Trigonal Ca2Pt3Rh from first principles

This crystal was built from Ca2Pt3Cu (R-3m; itself a constructed crystal) by replacing Cu by Rh.

How was it computed?
Our DFT code relaxed the cell in r2SCAN, with our DFT code's soft PAW datasets, plane waves to 500 eV, Gaussian smearing of 0.1 eV. A copy was also relaxed with the hybrid HSE06 (our DFT code).

Computing times, on virtual CPUs of a shared AMD EPYC server
Method | k-points | One run
r2SCAN (our DFT code) | 8×8×8 | 45 s on 1 CPU
r2SCAN+SOC (our DFT code) | 8×8×8 | 95 s on 1 CPU
mBEEF (VASP) | 8×8×8 | not given
HSE06 (our DFT code) | 7×7×7 | 42 s on 6 CPUs
One run is the wall time to compute the 6-atom cell from scratch, at fixed geometry with those k-points, plus any analysis of its bands, orbitals and charges, which differs between methods.

The plasma energy is the unscreened one, from the bands' slopes on the Fermi surface, which was sampled on a fine grid of its own, and not on the k-mesh. It is not the plasmon's energy, which is shifted by transitions between bands. Among metals that have been measured, Drude fits to optical data mostly come within 10% of such values for simple and noble metals. They are up to about 40% lower for transition metals and their compounds, and lower still for strongly correlated ones. The mean over directions is a root mean square. Spin-orbit coupling can matter with Pt: in tests on metals with 5d elements, it lowered the plasma energy by 5% typically and 17% at most. The resistivity is only the part that phonons cause in a perfect, ordered crystal, by the Boltzmann equation with harmonic phonons and no thermal expansion. In tests, half of 74 compounds measured 1.1 to 2 times r2SCAN's value, or 1.2 to 2.1 times PBEsol's, in part from their defects. A quarter measured more, carbides often several times as much, and a few about a third less than was computed. Spin-orbit coupling is left out, and can matter with Pt: in tests with Ta, W, Re, Ir and Pt, leaving it out put the resistivity 4 to 36% low. The mean over directions is the inverse of the mean conductivity, and is near a polycrystal's value. HSE06 tends to make a metal's bands too wide and its moments too large, so a GGA is often nearer to measurement.

What does the calculation predict?
Property | Method and value
Formation energy (eV/atom) | r2SCAN gives −0.922, HSE06 gives −0.909
Volume per atom (Å³) | r2SCAN gives 18.34, HSE06 gives 18.34
Resistivity from phonons at 300 K (mean over directions), in μΩ cm | r2SCAN gives 15.3
Drude plasma energy (mean over directions), in eV | r2SCAN gives 4.16

It has no band gap in r2SCAN, and the states at the Fermi level are mainly Pt d and Rh d. It has none in HSE06 either.

What is known of its stability?
At 0 K, r2SCAN finds no imaginary vibration in a supercell of 48 atoms.

Where are the atoms?
The crystal is trigonal (R-3m). Its primitive cell in JSON:
{"lattice_angstrom": [[2.6937, 1.5552, 4.3769], [-2.6937, 1.5552, 4.3769], [0.0, -3.1104, 4.3769]], "species": ["Ca", "Ca", "Rh", "Pt", "Pt", "Pt"], "fractional": [[0.3743, 0.3743, 0.3743], [0.6257, 0.6257, 0.6257], [0.0, 0.0, 0.0], [0.0, 0.0, 0.5], [0.5, 0.0, 0.0], [0.0, 0.5, 0.0]]}